Relaxed surfaces of Al3GaO6 (R3)

Miller indices refer to the conventional cell with roughly a = 4.8 Å, c = 13.1 Å. A slab's termination, or an adsorbate's site, needn't be the most stable one. Unless it was free, the lattice is the bulk crystal's, which may come from another functional.

A (0001) slab (9 Al, 3 Ga and 18 O atoms), relaxed in r2SCAN with the first 10 atoms held:
30
Lattice="4.816 0 0 -2.408 4.1708 0 0 0 26.4638" pbc="T T F"
Al 0 2.781 11.338
O 0.735 1.306 12.204
O -1.645 2.881 12.204
O 0.91 4.155 12.204
Al 2.408 1.39 13.02
Al 0 0 13.469
O 1.633 0.168 14.352
O 3.854 1.33 14.352
O 1.737 2.672 14.352
Ga 0 2.781 15.126
Al 0 0 7.669
O 3.13 0.037 7.82
O 0.875 1.442 7.82
O 3.219 2.692 7.82
Al 0 2.781 8.69
Al 2.408 1.39 8.944
O -0.78 1.534 9.956
O 1.469 2.728 9.956
O -0.689 4.079 9.956
Ga 0 0 10.813
Al 2.408 1.39 15.711
O 0.769 1.472 16.571
O -1.518 2.769 16.571
O 0.749 4.101 16.571
Al 0 0 17.575
Al 0 2.781 17.8
O -0.653 1.354 18.708
O 1.562 2.928 18.708
O -0.908 4.059 18.708
Ga 2.408 1.39 18.885

A (01-12) slab (9 Al, 3 Ga and 18 O atoms), relaxed in r2SCAN with the first 10 atoms held:
30
Lattice="4.816 0 0 0 5.1777 0 0 0 23.166" pbc="T T F"
O 3.143 1.262 10.488
O 4.145 3.808 10.489
Ga 2.408 4.519 10.813
Al 0 1.996 10.855
O 0.91 0.552 11.603
O 1.446 3.087 11.621
Al 2.408 1.628 12.269
Al 0 4.262 12.297
O 4.041 2.463 12.601
O 3.171 5.046 12.678
O 1.723 0.778 6.979
O 0.75 3.413 7.014
Ga 0.145 1.637 7.357
Al 2.263 4.267 7.445
O 3.851 0.162 8
O 3.308 2.808 8.001
Al 4.789 3.875 8.728
Al 2.43 1.331 8.752
O 1.617 4.696 9.122
O 0.767 2.091 9.186
O 1.727 1.599 13.953
O 0.738 4.24 13.953
Ga 4.776 2.274 14.386
Al 2.409 4.934 14.424
O 3.825 0.843 15.237
O 3.315 3.484 15.213
Al 2.244 1.985 15.702
Al 0.124 4.547 15.685
O 1.579 0.316 16.081
O 0.781 2.902 16.121
